Relaxed structures from a DFT study of an O vacancy in amorphous In-Ga-Zn oxide (In:Ga:Zn = 3:2:1)

They can include metastable forms and reference structures, such as a clean host or a free molecule. Learned potentials proposed many of the starting structures, and made any amorphous part.

A periodic cell (Ga24In36O101Zn12, charge +2), relaxed in r2SCAN:
173
Lattice="13.0886 0 0 0 13.0886 0 0 0 13.0886" pbc="T T T"
O 3.084 10.836 0.046
O 2.757 0.618 0.117
O 8.349 9.91 0.059
O 12.583 11.173 0.155
O 3.774 5.348 0.266
Ga 7.691 8.222 0.402
O 3.341 8.151 0.503
O 10.516 0.155 0.628
In 12.76 7.27 0.608
O 10.971 8.285 0.786
O 0.025 1.119 1.032
O 11.675 5.267 1.03
In 7.084 11.513 1.055
O 8.118 4.726 1.206
O 5.394 10.361 1.241
Zn 4.708 6.889 1.306
O 5.575 0.109 1.393
Ga 1.775 1.434 1.434
Ga 8.372 2.802 1.373
O 10.188 2.964 1.438
O 0.813 9.168 1.442
In 3.695 12.178 1.526
In 4.234 3.812 1.616
In 0.631 4.586 1.704
O 2.148 3.204 1.793
Zn 11.496 1.719 1.978
O 7.956 7.577 2.132
O 10.583 10.5 2.117
Zn 2.579 8.905 2.166
O 5.501 5.421 2.29
O 0.71 6.544 2.387
Zn 10.063 12.399 2.404
Ga 7.256 5.842 2.489
In 12.611 10.368 2.508
O 8.236 11.932 2.637
In 10.555 4.507 2.737
In 10.054 8.268 2.687
O 2.614 0.477 2.766
O 7.631 2.316 2.947
Zn 5.987 1.285 2.976
O 12.442 3.476 3.035
O 4.188 8.028 3.049
O 3.221 10.634 3.015
Zn 5.066 9.776 3.124
O 11.38 0.386 3.372
O 4.639 2.711 3.361
O 10.377 6.343 3.572
O 12.054 8.718 3.804
O 0.506 11.632 3.852
Ga 12.895 0.178 4.318
O 7.275 5.48 4.29
In 0.37 7.028 4.333
Ga 7.599 12.107 4.346
O 5.916 12.954 4.302
O 6.348 10.422 4.363
In 3.106 1.584 4.492
O 9.652 3.729 4.564
O 8.812 0.468 4.721
Ga 0.086 3.367 4.698
O 9.236 8.441 4.718
O 0.909 1.664 4.8
Ga 8.369 2.292 4.783
In 5.521 4.154 4.823
O 3.921 5.582 4.788
Ga 3.886 7.416 4.752
O 1.034 4.93 4.893
In 2.265 10.92 4.865
In 8.997 6.188 5.183
O 2.129 7.996 5.157
O 6.628 2.504 5.447
Ga 5.051 11.819 5.501
O 3.303 12.788 5.485
In 7.409 9.131 5.572
In 11.078 9.03 5.653
Ga 2.637 4.783 5.847
O 8.472 11.154 5.768
O 3.426 3.133 5.864
O 5.252 7.824 5.947
O 4.023 10.331 5.902
O 12.192 0.064 6.074
In 10.088 12.712 6.096
O 12.177 3.176 6.222
O 12.599 7.435 6.209
Ga 10.413 3.635 6.381
O 0.973 10.328 6.441
O 11.204 10.847 6.525
O 9.235 2.298 6.648
Zn 5.862 1.333 6.715
O 10.263 5.454 6.664
O 7.839 7.189 6.753
O 5.87 4.784 6.908
Ga 6.109 6.581 7.042
O 6.015 12.472 6.982
Ga 12.859 11.581 7.094
In 1.363 8.395 7.184
In 0.117 1.613 7.253
O 2.294 5.87 7.355
Zn 4.754 9.335 7.414
Ga 11.419 6.632 7.479
Zn 3.024 12.585 7.476
O 10.404 8.202 7.572
O 6.769 9.556 7.552
O 1.129 12.817 7.739
In 7.755 11.462 7.797
O 4.119 1.107 7.91
O 9.304 12.989 8.031
O 1.314 3.094 8.122
Zn 0.811 4.892 8.375
O 6.588 1.906 8.491
Ga 6.188 3.773 8.46
O 3.091 8.604 8.502
In 8.327 8.284 8.588
In 8.712 2.016 8.666
O 5.554 7.038 8.74
O 3.948 11.363 8.748
O 12.025 1.035 8.824
O 12.284 5.781 8.792
O 13.071 8.534 8.806
O 10.434 3.517 8.929
O 12.214 11.402 8.95
In 3.093 2.549 8.989
In 3.537 6.352 8.97
In 11.222 9.568 9.038
O 9.198 10.259 8.99
O 7.844 4.088 9.13
In 5.308 13.002 9.242
O 4.566 4.098 9.341
Ga 9.397 4.836 9.683
O 9.434 6.682 9.671
O 6.999 11.959 9.655
In 10.593 12.602 9.695
Ga 3.231 10.065 9.839
In 0.725 12.579 9.889
O 2.211 0.879 10.102
O 1.617 5.727 10.134
In 11.507 2.309 10.329
In 13.083 7.106 10.296
O 9.644 1.265 10.508
O 7.53 8.702 10.507
O 1.653 10.758 10.568
In 5.894 7.501 10.892
O 4.842 0.897 11.037
O 4.07 6.446 10.957
O 4.461 9.345 11.047
In 8.008 10.732 10.98
O 10.854 9.003 11.063
O 12.357 0.28 11.243
O 2.841 3.186 11.223
Ga 10.02 7.396 11.315
Zn 1.197 4.17 11.434
O 6.557 5.436 11.546
O 9.9 11.625 11.457
Ga 3.13 1.342 11.613
O 12.44 3.548 11.633
In 4.703 4.395 11.597
O 9.586 4.509 11.611
O 11.611 6.459 11.672
O 0.867 8.091 11.988
Zn 9.133 0.447 12.302
In 2.525 6.712 12.315
O 7.366 12.426 12.331
Ga 11.285 4.762 12.4
Ga 8.081 5.224 12.486
O 8.725 6.993 12.548
In 1.234 10.123 12.554
In 6.113 1.103 12.661
O 7.97 1.969 12.923
O 0.936 5.481 12.91
Ga 4.456 9.511 12.909
In 10.581 10.205 12.949
O 5.107 2.904 13.048
O 5.921 7.995 13.036
Ga 12.216 13.002 13.014

A periodic cell (Ga24In36O101Zn12, charge +2), relaxed in HSE06:
173
Lattice="13.0886 0 0 0 13.0886 0 0 0 13.0886" pbc="T T T"
O 2.766 0.617 0.127
O 8.356 9.905 0.066
O 3.037 10.822 0.07
O 12.57 11.157 0.105
O 3.768 5.343 0.263
Ga 7.689 8.223 0.409
O 3.342 8.153 0.494
O 10.539 0.162 0.593
In 12.763 7.266 0.627
O 10.982 8.281 0.803
O 0.042 1.105 1.01
O 11.687 5.262 1.027
In 7.074 11.495 1.059
O 8.099 4.704 1.203
O 5.361 10.393 1.21
Zn 4.706 6.905 1.309
O 5.562 0.112 1.395
Ga 1.782 1.432 1.435
Ga 8.373 2.786 1.378
O 10.187 2.959 1.435
O 0.802 9.175 1.45
In 3.704 12.176 1.514
In 4.252 3.813 1.611
In 0.645 4.591 1.71
O 2.155 3.204 1.794
Zn 11.507 1.709 1.942
O 7.976 7.545 2.117
Zn 2.593 8.953 2.141
O 10.605 10.497 2.12
O 5.505 5.431 2.271
O 0.689 6.533 2.41
Zn 10.09 12.402 2.365
Ga 7.261 5.825 2.491
In 12.61 10.336 2.549
O 8.242 12.071 2.565
In 10.569 4.487 2.726
In 10.055 8.232 2.688
O 2.624 0.476 2.766
O 7.634 2.282 2.944
Zn 5.996 1.243 3.015
O 12.458 3.497 3.032
O 3.232 10.659 3.018
O 4.162 8.043 3.059
Zn 5.075 9.794 3.154
O 4.647 2.707 3.349
O 11.389 0.393 3.352
O 10.318 6.304 3.543
O 12.059 8.686 3.814
O 0.506 11.629 3.868
O 6.661 10.213 4.056
O 5.912 12.794 4.246
Ga 12.88 0.177 4.321
O 7.278 5.454 4.291
Ga 7.615 11.986 4.289
In 0.402 7.023 4.353
In 3.072 1.627 4.457
O 9.66 3.661 4.519
Ga 0.092 3.367 4.696
Ga 3.882 7.396 4.744
O 9.281 8.406 4.731
O 8.782 0.413 4.76
O 0.898 1.667 4.764
Ga 8.364 2.237 4.769
In 5.526 4.133 4.835
O 3.935 5.564 4.785
O 1.041 4.925 4.921
In 2.305 10.982 4.858
In 8.98 6.201 5.175
O 2.135 7.97 5.201
O 6.602 2.454 5.405
O 3.262 12.865 5.547
In 7.443 9.119 5.556
Ga 4.987 12.014 5.608
In 11.087 9.006 5.657
O 3.429 3.126 5.84
O 4.161 10.391 5.772
O 8.46 11.123 5.788
Ga 2.655 4.777 5.853
O 5.212 7.801 5.97
O 12.178 0.079 6.076
In 10.075 12.672 6.102
O 12.165 3.168 6.205
O 12.616 7.446 6.216
Ga 10.398 3.629 6.297
O 11.242 10.845 6.45
O 1.049 10.389 6.458
O 10.284 5.451 6.604
O 9.202 2.337 6.659
Zn 5.884 1.428 6.81
O 7.827 7.195 6.752
O 5.881 4.771 6.92
Ga 6.101 6.575 7.05
O 6.025 12.558 7.035
Ga 12.858 11.594 7.083
In 1.351 8.444 7.193
In 0.053 1.631 7.289
Zn 4.75 9.341 7.335
O 2.337 5.818 7.383
Ga 11.42 6.621 7.462
O 6.767 9.557 7.511
O 10.424 8.198 7.578
Zn 2.97 12.699 7.565
In 7.744 11.456 7.799
O 1.077 12.854 7.773
O 4.132 1.159 7.984
O 9.291 12.98 8.023
O 1.294 3.074 8.147
Zn 0.825 4.893 8.377
Ga 6.19 3.817 8.514
O 3.102 8.637 8.466
O 6.613 1.956 8.554
In 8.321 8.291 8.585
In 8.733 2.055 8.675
O 3.922 11.408 8.741
O 11.954 1.051 8.828
O 12.3 5.798 8.774
O 5.554 7.006 8.755
O 13.082 8.543 8.825
O 12.188 11.399 8.927
In 3.065 2.571 9.04
O 10.422 3.526 8.995
In 3.542 6.365 8.979
O 9.199 10.239 8.97
O 7.848 4.138 9.143
In 11.219 9.557 9.06
In 5.311 13.001 9.275
O 4.559 4.105 9.377
O 6.974 11.915 9.649
Ga 9.394 4.857 9.715
O 9.435 6.7 9.673
In 10.573 12.603 9.682
Ga 3.234 10.084 9.82
In 0.712 12.556 9.904
O 2.205 0.854 10.114
O 1.61 5.73 10.146
In 13.086 7.1 10.296
In 11.482 2.298 10.36
O 9.63 1.252 10.505
O 7.5 8.718 10.483
O 1.651 10.753 10.564
In 5.889 7.505 10.902
O 4.057 6.468 10.961
O 4.445 9.366 11.04
In 8.001 10.729 10.986
O 4.842 0.861 11.07
O 10.849 8.999 11.072
O 12.365 0.277 11.227
O 2.83 3.166 11.227
Ga 10.022 7.391 11.319
Zn 1.188 4.173 11.448
O 9.892 11.604 11.435
Ga 3.131 1.321 11.617
O 12.428 3.543 11.636
In 4.695 4.406 11.61
O 9.58 4.537 11.635
O 6.541 5.449 11.566
O 11.614 6.457 11.661
O 0.857 8.08 12.002
Zn 9.116 0.431 12.3
In 2.523 6.714 12.325
O 7.354 12.408 12.337
Ga 11.288 4.768 12.402
Ga 8.069 5.236 12.5
O 8.713 7.004 12.537
In 1.212 10.11 12.546
In 6.107 1.098 12.685
O 7.957 1.95 12.937
O 0.946 5.486 12.926
Ga 4.437 9.528 12.896
O 5.101 2.908 13.039
O 5.923 8.014 13.033
In 10.582 10.195 12.951
Ga 12.231 12.987 12.993

A periodic cell (Ga24In36O101Zn12, charge +2), relaxed in r2SCAN:
173
Lattice="13.0886 0 0 0 13.0886 0 0 0 13.0886" pbc="T T T"
O 5.143 2.837 0.001
O 5.861 7.881 0
O 8.327 9.873 0.007
O 3.105 10.762 0.09
O 10.582 0.276 0.439
O 3.908 5.326 0.391
Ga 7.639 8.195 0.361
O 2.917 0.68 0.528
In 12.699 7.222 0.549
O 3.271 8.055 0.631
O 0.056 1.254 0.664
O 10.963 8.31 0.879
In 7.246 11.484 1.015
O 7.965 4.692 1.149
O 11.726 5.249 1.1
O 5.487 10.352 1.116
Ga 8.452 2.847 1.343
O 5.776 0.053 1.379
O 10.262 3.107 1.419
O 0.709 9.187 1.394
In 3.945 12.104 1.396
Zn 4.67 6.807 1.506
Ga 1.62 1.519 1.555
Zn 11.513 1.726 1.653
In 4.267 3.693 1.689
O 2.187 3.252 1.804
In 0.726 4.702 1.88
O 10.569 10.677 1.896
O 7.909 7.51 2.094
Zn 2.244 8.297 2.333
Zn 10.144 12.527 2.292
O 0.735 6.732 2.418
Ga 7.241 5.788 2.498
In 12.462 10.248 2.503
O 5.459 5.259 2.629
O 8.315 12.076 2.624
In 9.984 8.099 2.705
O 7.812 2.266 2.932
In 10.749 4.437 2.933
Zn 5.113 9.694 2.914
Zn 6.199 1.188 2.97
O 11.504 0.505 3.146
O 4.201 8.033 3.16
O 1.549 0.938 3.301
O 4.612 2.291 3.252
O 12.672 3.564 3.268
O 3.815 11.267 3.312
O 10.594 6.333 3.689
O 0.503 11.489 3.674
Ga 13.075 0.146 3.966
O 11.677 8.912 3.969
O 6.334 10.45 4.224
O 7.493 5.39 4.261
In 0.149 7.312 4.345
O 1.871 8.71 4.267
Ga 7.835 12.047 4.394
O 6.207 13.048 4.474
In 3.089 1.797 4.577
O 8.997 8.323 4.64
O 9.794 3.737 4.684
In 2.178 10.81 4.713
Ga 8.552 2.315 4.763
In 5.75 4.235 4.805
O 8.966 0.44 4.892
O 1.054 5.357 4.947
Ga 0.282 3.695 4.971
O 3.697 4.139 4.998
Ga 3.812 8.154 5.038
Ga 4.945 11.724 4.978
In 9.089 6.192 5.271
O 6.816 2.554 5.434
O 3.33 12.793 5.445
In 7.143 8.954 5.459
O 5.535 7.534 5.573
In 10.423 9.593 5.634
O 1.523 2.495 5.697
O 4 9.999 5.734
O 8.544 10.845 5.689
O 12.619 0.255 5.773
Ga 2.634 5.278 5.955
O 2.875 7.127 6.301
O 12.835 7.549 6.322
In 10.445 0.278 6.362
Zn 6.224 0.985 6.371
O 12.311 3.408 6.443
O 1.117 10.473 6.548
O 11.213 11.288 6.456
O 9.441 2.275 6.697
O 10.392 5.598 6.722
Ga 10.548 3.754 6.763
O 5.817 12.166 6.848
O 5.846 4.745 6.937
O 7.844 7.062 6.892
Ga 6.057 6.573 7.088
Ga 12.924 11.705 7.064
In 0.289 1.68 7.227
In 1.314 8.537 7.325
O 10.384 8.39 7.449
Zn 3.001 12.633 7.384
Ga 11.534 6.877 7.463
O 6.751 9.511 7.477
Zn 4.978 10.273 7.492
In 7.78 11.412 7.682
O 2.46 4.839 7.763
O 1.135 12.883 7.889
O 9.152 12.963 8.035
O 3.873 1.155 8.067
O 11.614 1.026 8.238
O 6.557 1.722 8.257
Ga 6.121 3.611 8.408
Zn 0.654 4.72 8.525
In 8.304 8.253 8.577
In 8.675 1.949 8.662
O 5.386 6.979 8.732
O 3.84 11.237 8.721
O 10.475 3.645 8.803
O 12.277 5.868 8.778
O 2.711 8.386 8.87
O 12.889 8.525 8.866
O 12.247 11.405 8.937
O 0.754 2.824 8.99
In 3.372 6.316 8.979
O 9.132 10.241 8.972
O 7.826 3.909 9.107
In 11.161 9.625 9.109
In 5.258 0.046 9.222
In 2.886 2.548 9.277
O 4.66 3.772 9.525
O 6.818 11.848 9.519
In 10.618 12.643 9.61
Ga 9.332 4.811 9.675
O 9.411 6.661 9.662
Ga 3.195 9.892 9.89
In 11.755 2.348 9.975
In 0.86 12.415 9.956
O 1.553 5.656 10.274
In 0.002 7.088 10.33
O 9.759 1.364 10.404
O 2.236 0.748 10.459
O 7.45 8.69 10.476
O 1.679 10.642 10.638
O 12.353 0.375 10.926
In 5.83 7.443 10.85
In 7.961 10.749 10.891
O 4.048 6.308 10.965
O 10.784 8.963 11.096
O 4.435 9.227 11.103
O 4.852 0.773 11.175
Ga 10.012 7.324 11.314
O 9.895 11.628 11.336
O 2.817 3.134 11.451
O 6.573 5.416 11.462
O 12.346 3.506 11.589
Zn 1.114 4.087 11.559
In 4.748 4.337 11.639
O 9.56 4.521 11.594
O 11.6 6.413 11.741
Ga 3.207 1.309 11.892
O 0.885 8.026 12.02
Zn 9.195 0.522 12.147
O 7.467 12.439 12.273
In 2.553 6.614 12.352
Ga 11.25 4.674 12.475
Ga 8.053 5.22 12.454
O 8.714 6.977 12.556
In 1.232 10.063 12.616
In 6.239 1.102 12.661
Ga 12.233 13.057 12.729
O 8.064 2.017 12.884
In 10.583 10.218 12.872
O 12.58 11.243 12.901
O 0.985 5.432 13.029
Ga 4.42 9.367 12.963

A periodic cell (Ga24In36O101Zn12, charge +2), relaxed in HSE06:
173
Lattice="13.0886 0 0 0 13.0886 0 0 0 13.0886" pbc="T T T"
O 8.353 9.887 0.037
O 5.133 2.834 0.088
O 3.07 10.72 0.115
O 10.594 0.235 0.405
O 3.824 5.274 0.362
Ga 7.667 8.209 0.374
In 12.663 7.235 0.53
O 2.901 0.649 0.57
O 0.042 1.225 0.635
O 3.306 8.021 0.645
O 10.858 8.233 0.846
In 7.254 11.489 1.031
O 11.719 5.215 1.09
O 5.479 10.369 1.101
O 8 4.683 1.169
O 0.59 9.133 1.214
O 5.768 0.047 1.416
Ga 8.439 2.838 1.362
O 10.242 3.072 1.449
Zn 4.71 6.778 1.374
In 3.946 12.077 1.381
Ga 1.585 1.532 1.535
Zn 11.476 1.674 1.595
O 2.157 3.258 1.772
In 4.231 3.731 1.752
O 10.889 10.693 1.849
In 0.704 4.716 1.859
O 7.898 7.513 2.103
Zn 2.194 8.297 2.263
Zn 10.23 12.429 2.278
O 0.694 6.725 2.417
O 5.476 5.351 2.472
Ga 7.257 5.78 2.505
O 8.402 11.913 2.64
In 9.963 8.038 2.705
In 12.659 10.081 2.714
O 7.776 2.244 2.936
In 10.758 4.376 2.946
Zn 5.089 9.72 2.894
Zn 6.128 1.222 3.014
O 11.415 0.577 3.177
O 4.075 8.147 3.245
O 1.461 0.97 3.28
O 12.698 3.596 3.285
O 3.811 11.318 3.317
O 4.537 2.334 3.362
O 10.406 6.243 3.628
O 0.492 11.591 3.714
O 1.37 9.036 3.886
Ga 12.981 0.193 3.961
O 11.561 8.818 3.994
O 6.323 10.401 4.233
O 7.431 5.363 4.281
In 0.184 7.331 4.371
Ga 7.861 12.038 4.387
In 3.019 1.592 4.544
O 6.221 13.011 4.451
O 9.78 3.688 4.694
O 8.976 8.281 4.69
In 2.169 10.835 4.695
Ga 8.528 2.293 4.753
O 3.775 4.623 4.831
O 8.939 0.434 4.929
In 5.74 4.241 4.931
Ga 0.338 3.705 4.972
O 0.993 5.404 4.974
Ga 4.974 11.696 4.978
Ga 4.013 8.211 5.089
In 9.044 6.158 5.279
O 6.791 2.526 5.441
In 7.182 8.972 5.484
O 3.335 12.76 5.475
O 1.615 2.53 5.691
O 5.607 7.515 5.68
In 10.414 9.563 5.664
O 4.012 10.034 5.731
O 8.547 10.832 5.695
O 12.602 0.305 5.786
Ga 2.626 5.53 5.859
O 2.641 7.422 5.99
O 12.808 7.625 6.324
In 10.446 0.288 6.368
Zn 6.251 0.955 6.405
O 12.331 3.375 6.407
O 11.233 11.297 6.375
O 1.142 10.513 6.548
O 9.447 2.264 6.72
Ga 10.566 3.734 6.725
O 10.433 5.58 6.652
O 5.87 12.135 6.826
O 5.879 4.705 7.039
O 7.896 6.99 6.983
Ga 12.918 11.727 7.038
In 0.317 1.698 7.22
Ga 6.13 6.524 7.188
In 1.281 8.595 7.349
Ga 11.537 6.857 7.427
Zn 3.007 12.592 7.434
O 10.407 8.383 7.486
O 6.797 9.493 7.489
Zn 5.039 10.292 7.504
O 2.479 5.157 7.656
In 7.822 11.393 7.698
O 1.13 12.893 7.893
O 9.18 12.949 8.039
O 3.911 1.086 8.14
O 11.636 1.061 8.243
O 6.577 1.695 8.298
Ga 6.123 3.567 8.505
Zn 0.753 4.748 8.485
In 8.341 8.246 8.612
In 8.688 1.946 8.664
O 12.336 5.877 8.723
O 3.897 11.23 8.733
O 10.476 3.672 8.792
O 5.405 6.97 8.787
O 2.762 8.407 8.806
O 0.876 2.851 8.922
O 12.928 8.558 8.927
O 12.222 11.412 8.901
O 9.156 10.223 8.979
In 3.387 6.365 9.058
In 11.182 9.615 9.146
O 7.827 3.873 9.183
In 5.297 0.016 9.29
In 2.909 2.428 9.364
O 6.848 11.822 9.528
O 4.639 3.708 9.586
In 10.625 12.655 9.618
Ga 9.333 4.803 9.7
O 9.417 6.649 9.695
Ga 3.226 9.883 9.872
In 11.727 2.364 9.953
In 0.824 12.393 9.95
O 1.573 5.628 10.266
In 0.008 7.046 10.31
O 9.752 1.368 10.394
O 2.227 0.679 10.513
O 7.451 8.695 10.484
O 1.716 10.646 10.584
O 12.349 0.424 10.873
In 5.858 7.425 10.888
In 7.993 10.737 10.915
O 4.059 6.312 11.012
O 10.766 8.965 11.114
O 4.434 9.214 11.105
O 4.852 0.754 11.229
Ga 10.009 7.325 11.347
O 9.891 11.629 11.327
O 2.806 3.068 11.493
O 12.345 3.514 11.543
O 6.544 5.385 11.52
Zn 1.125 4.074 11.561
O 9.566 4.524 11.613
In 4.72 4.307 11.693
O 11.606 6.416 11.729
Ga 3.193 1.256 11.939
O 0.918 7.994 11.955
Zn 9.177 0.51 12.143
O 7.446 12.435 12.296
In 2.526 6.606 12.356
Ga 11.268 4.678 12.46
Ga 8.05 5.202 12.475
O 8.67 6.968 12.535
In 1.214 10.049 12.528
O 12.601 11.256 12.587
In 6.228 1.11 12.718
Ga 12.232 13.049 12.665
O 8.052 2.003 12.905
In 10.666 10.21 12.893
O 0.949 5.438 13.012
Ga 4.411 9.366 12.955
O 5.883 7.909 13.082

A periodic cell (Ga24In36O101Zn12), relaxed in r2SCAN:
173
Lattice="13.0886 0 0 0 13.0886 0 0 0 13.0886" pbc="T T T"
O 2.942 0.76 0.107
O 5.181 2.949 0.066
O 8.302 9.928 0.059
O 3.001 10.811 0.213
O 3.745 5.31 0.326
Ga 7.606 8.247 0.363
O 10.59 0.386 0.5
In 12.584 7.321 0.54
O 3.225 8.101 0.59
O 0.1 1.267 0.832
O 10.764 8.319 0.836
O 11.666 5.354 1.055
In 7.127 11.52 1.111
O 8.032 4.713 1.155
O 0.48 9.175 1.221
O 5.441 10.315 1.165
Ga 1.835 1.543 1.346
Ga 8.403 2.822 1.307
O 10.214 3.103 1.35
Zn 4.663 6.841 1.328
O 5.641 0.108 1.497
In 3.695 12.288 1.52
In 4.259 3.805 1.712
Zn 11.572 1.837 1.802
In 0.689 4.709 1.762
O 2.181 3.28 1.891
O 10.914 10.831 1.86
O 7.839 7.597 2.105
Zn 2.125 8.384 2.192
Zn 10.206 12.548 2.299
O 5.497 5.427 2.4
O 0.788 6.688 2.438
Ga 7.277 5.84 2.47
O 2.596 0.599 2.728
In 9.878 8.201 2.736
O 8.375 11.986 2.651
In 10.572 4.514 2.806
In 12.648 10.172 2.823
O 7.801 2.225 2.921
Zn 4.974 9.639 2.946
Zn 6.091 1.288 3.037
O 12.487 3.582 3.021
O 4.042 7.961 3.128
O 11.377 0.654 3.325
O 3.766 11.173 3.334
O 4.698 2.685 3.519
O 10.209 6.325 3.574
O 0.565 11.765 3.748
O 1.276 9.102 3.825
O 11.344 9.065 4.018
O 6.335 10.468 4.142
Ga 12.889 0.246 4.218
O 7.447 5.329 4.229
Ga 7.769 12.024 4.386
In 3.047 1.567 4.534
In 0.701 7.099 4.499
O 6.117 13.039 4.49
O 9.867 3.615 4.643
O 0.877 1.72 4.742
Ga 8.584 2.258 4.723
Ga 0.099 3.423 4.695
O 8.814 8.32 4.739
In 5.761 4.161 4.801
O 4.006 5.356 4.831
Ga 3.99 7.247 4.824
In 2.178 10.791 4.78
O 1.141 4.93 4.856
Ga 4.852 11.702 4.903
O 8.875 0.389 4.976
In 8.961 6.239 5.309
O 6.891 2.537 5.465
In 7.024 9.057 5.488
O 3.295 12.784 5.506
O 5.573 7.524 5.694
In 10.291 9.592 5.715
O 2.42 7.392 5.795
O 4.061 10.23 5.802
O 8.489 10.898 5.759
Ga 2.673 4.692 5.895
O 12.35 0.044 6.013
O 2.985 2.887 6.195
O 12.79 7.497 6.229
O 12.329 3.286 6.314
Zn 6.343 0.981 6.39
In 10.295 0.17 6.506
Ga 10.547 3.703 6.628
O 10.419 5.544 6.584
O 1.056 10.505 6.588
O 9.448 2.228 6.735
O 5.834 4.681 6.924
O 11.111 11.063 6.906
O 7.863 6.903 7.061
O 5.941 12.313 7.065
In 0.185 1.611 7.23
Ga 6.087 6.492 7.164
In 1.264 8.557 7.277
Ga 12.877 11.664 7.292
Ga 11.486 6.857 7.371
Zn 2.994 12.585 7.436
O 10.318 8.323 7.47
O 6.742 9.497 7.521
Zn 4.971 10.29 7.498
O 2.47 5.029 7.72
In 7.782 11.396 7.812
O 1.126 12.927 7.951
O 9.137 12.96 8.22
O 3.756 1.036 8.343
O 6.586 1.782 8.317
O 11.568 1.098 8.364
Ga 6.206 3.647 8.431
Zn 0.613 4.774 8.512
In 3.031 2.92 8.62
In 8.283 8.24 8.636
In 8.708 1.992 8.727
O 12.235 5.91 8.73
O 3.86 11.239 8.744
O 0.879 2.875 8.772
O 10.487 3.701 8.769
O 5.381 6.984 8.764
O 2.73 8.412 8.772
O 12.861 8.583 8.804
In 3.365 6.396 9.034
In 11.146 9.723 9.025
O 7.871 3.975 9.134
O 9.097 10.199 9.055
In 5.359 0.032 9.197
O 12.325 11.49 9.171
O 4.695 3.95 9.43
Ga 9.382 4.881 9.668
O 9.42 6.714 9.714
O 6.82 11.774 9.651
In 10.688 12.707 9.79
Ga 3.181 9.901 9.864
In 11.66 2.419 10.031
In 1.071 12.661 10.138
O 1.508 5.721 10.187
In 13.018 7.155 10.282
O 9.719 1.431 10.502
O 7.421 8.673 10.537
O 1.687 10.663 10.589
In 5.806 7.428 10.911
O 12.372 0.578 11.006
O 4.003 6.319 10.998
In 7.952 10.735 11.024
O 4.768 0.797 11.063
O 2.753 3.017 11.086
O 10.785 9.058 11.088
O 4.374 9.237 11.125
Ga 2.932 1.103 11.361
Zn 1.171 4.077 11.426
Ga 9.965 7.45 11.363
O 12.361 3.619 11.531
O 6.497 5.379 11.504
O 9.824 11.718 11.453
In 4.637 4.276 11.607
O 9.554 4.54 11.584
O 11.556 6.503 11.716
O 0.846 8.048 11.957
Zn 9.102 0.532 12.25
In 2.461 6.658 12.328
Ga 11.246 4.761 12.43
Ga 8.02 5.218 12.44
O 7.326 12.455 12.369
O 8.636 6.993 12.541
In 1.171 10.126 12.541
O 12.591 11.376 12.642
In 6.008 1.084 12.701
Ga 12.243 0.086 12.797
O 7.902 1.981 12.896
O 0.908 5.406 12.918
In 10.677 10.3 12.921
Ga 4.345 9.478 12.976
O 5.831 7.908 13.07
